ZnInSbSe (R3m)

ZnInSbSe was derived from CdInSbSe (R3m; itself a constructed crystal) by replacing Cd by Zn.

How was it computed?
The geometry is from PBEsol (VASP, 450 eV cutoff) under symmetry constraints. Values from the machine-learned potential SevenNet-l3i5 and rMS-RPBEl (VASP) follow a separate relaxation.

Computing times, on virtual CPUs of a shared Intel Xeon server
Method | k-points | One run
PBEsol (VASP) | 9×9×9 | 57 s on 1 CPU
rMS-RPBEl (VASP) | 9×9×9 | 4.3 min on 2 CPUs
HSE06 (VASP) | 8×8×8 | 9.1 min on 16 CPUs
SevenNet-l3i5 | n/a | under 1 s on 1 CPU
One run is the wall time to compute the 4-atom cell from scratch, at fixed geometry with those k-points, plus any analysis of its bands, orbitals and charges, which differs between methods. HSE06 (VASP) takes its exact exchange from every second k-point along each axis.

rMS-RPBEl is a regularised meta-GGA “made simple”, meant for molecules on metals. The density of states is a broadened average over interpolated bands, and can be 20% or more from the value at the Fermi level itself.

Where are the atoms?
The crystal is trigonal (R3m). Its primitive cell in fractional coordinates:
a, b, c = 4.354, 4.354, 7.451 Å; α, β, γ = 106.99°, 90°, 60°
Se 0.3724 0.2553 0.8829
Zn 0.0059 0.9882 0.9824
In 0.4981 0.0038 0.5057
Sb 0.8822 0.2355 0.3533

What does the calculation predict?
Property | PBEsol | SevenNet-l3i5 | rMS-RPBEl
Formation energy (eV/atom) | −0.245 | −0.337 | −0.245
Volume per atom (Å³) | 28.78 | 30.78 | 29.97
Bulk modulus (GPa) | 47 | 41 | n/a
Density of states at E_F (states/eV per atom) | 0.05 | n/a | 0.04
Shear modulus (GPa) | 20 | 15 | n/a
Debye temperature from elasticity (K) | 207 | 182 | n/a
Highest phonon at Γ (cm⁻¹) | 195 | 195 | n/a

It has no band gap in PBEsol.

What is known of its stability?
At 0 K, PBEsol finds no imaginary vibration at the zone centre.